Relaxed crystal structures

LiGe2N3 (Cmc21), relaxed in r2SCAN:
{"group": "Cmc2_1", "cell": {"a": 9.553, "b": 5.523, "c": 5.058}, "sites": [["Li", "4a", 0, 0.1584, 0], ["Ge", "8b", 0.1634, 0.3332, 0.4952], ["N", "4a", 0, 0.2008, 0.5977], ["N", "8b", 0.1869, 0.3514, 0.1267]]}

Sr5Ge2N6 (C2/c), relaxed in r2SCAN:
{"group": "C2/c", "cell": {"a": 10.387, "b": 6.564, "c": 13.56, "beta": 100.18}, "sites": [["Sr", "4e", 0, 0.1222, 0.25], ["Sr", "8f", 0.0576, 0.2343, 0.9968], ["Sr", "8f", 0.1554, 0.4112, 0.7157], ["Ge", "8f", 0.223, 0.3752, 0.424], ["N", "8f", 0.0561, 0.4623, 0.3731], ["N", "8f", 0.1482, 0.0428, 0.6484], ["N", "8f", 0.2162, 0.0747, 0.436]]}

CaGeN2 (I-42d), relaxed in r2SCANh:
{"group": "I-42d", "cell": {"a": 5.405, "c": 7.152}, "sites": [["Ca", "4a", 0, 0, 0], ["Ge", "4b", 0, 0, 0.5], ["N", "8d", 0.3305, 0.25, 0.125]]}

Ge3N4 (P63/m), relaxed in r2SCAN:
{"group": "P6_3/m", "cell": {"a": 8.061, "c": 3.088}, "sites": [["Ge", "6h", 0.1716, 0.4062, 0.25], ["N", "2c", "1/3", "2/3", 0.25], ["N", "6h", 0.3307, 0.3026, 0.25]]}

NaGeN (P63mc), relaxed in r2SCAN:
{"group": "P6_3mc", "cell": {"a": 3.072, "c": 10.344}, "sites": [["Na", "2b", "1/3", "2/3", 0], ["Ge", "2a", 0, 0, 0.2476], ["N", "2b", "1/3", "2/3", 0.3369]]}

Sr4GeN4 (C2/c), relaxed in r2SCAN:
{"group": "C2/c", "cell": {"a": 6.723, "b": 11.912, "c": 8.497, "beta": 105.74}, "sites": [["Sr", "8f", 0.149, 0.1129, 0.4422], ["Sr", "8f", 0.2352, 0.3538, 0.1331], ["Ge", "4e", 0, 0.6245, 0.25], ["N", "8f", 0.0472, 0.27, 0.5917], ["N", "8f", 0.2465, 0.4604, 0.84]]}
